Relaxed point defects in Nb3C (Pmmn)

Each is one defect in a periodic cell, named by the atoms that it adds and removes. Nearby atoms may have rearranged, and its site needn't be the most stable one. Unless it was free, the lattice is the bulk crystal's, which may come from another functional.

One interstitial As atom (AsC16Nb48), relaxed in r2SCAN with the lattice free:
65
Lattice="0 8.8117 5.9817 0 -8.9648 6.2032 9.2487 0.0766 -6.0924" pbc="T T T"
Nb 8.104 0.775 -4.27
Nb 8.101 -2.161 -3.247
C 8.076 2.257 -2.726
Nb 5.792 -0.654 -1.857
Nb 3.454 0.734 -1.238
Nb 8.073 0.726 -1.223
Nb 8.059 3.742 -1.216
Nb 8.097 -5.146 -1.105
C 5.773 -2.202 -0.358
Nb 8.087 6.668 -0.295
Nb 8.069 -2.22 -0.184
Nb 3.454 -2.221 -0.105
Nb 5.766 2.219 0.14
C 3.454 2.181 0.305
C 8.053 2.218 0.327
C 8.103 -6.67 0.438
Nb 5.755 5.172 1.065
Nb 5.769 -3.777 1.181
Nb 1.137 -0.74 1.194
Nb 5.771 -0.74 1.194
Nb 3.454 0.625 1.783
Nb 8.052 0.698 1.823
Nb 3.454 3.62 1.842
Nb 8.064 3.727 1.826
Nb 3.454 -5.198 1.936
Nb 8.092 -5.161 1.937
C 5.827 6.697 2.558
C 1.147 -2.281 2.683
C 5.761 -2.281 2.683
Nb 8.055 -2.238 2.845
Nb 3.454 -2.283 2.878
Nb 1.125 2.122 3.183
Nb 5.782 2.122 3.183
Nb 5.786 -6.703 3.304
C 3.454 2.041 3.358
C 8.08 2.18 3.367
C 3.454 -6.68 3.5
As 3.454 5.287 3.724
Nb 1.026 5.115 4.107
Nb 5.881 5.115 4.107
Nb 1.134 -3.804 4.231
Nb 5.773 -3.804 4.231
Nb 1.116 -0.784 4.214
Nb 5.791 -0.784 4.214
Nb 3.454 0.522 4.878
Nb 8.083 0.649 4.87
Nb 3.454 -5.205 4.997
Nb 3.454 3.349 4.998
C 1.134 6.609 5.624
C 1.127 -2.29 5.722
C 5.781 -2.29 5.722
Nb 3.454 -2.278 5.792
Nb 1.089 2.115 6.241
Nb 5.819 2.115 6.241
Nb 1.141 -6.746 6.343
C 3.454 1.999 6.479
Nb 1.084 -0.773 7.237
Nb 5.824 -0.773 7.237
Nb 1.138 5.035 7.162
Nb 1.152 -3.793 7.268
Nb 3.454 0.647 7.955
Nb 3.454 -1.801 8.647
C 1.08 -2.268 8.761
Nb 1.121 2.109 9.286
Nb 1.115 -0.807 10.327
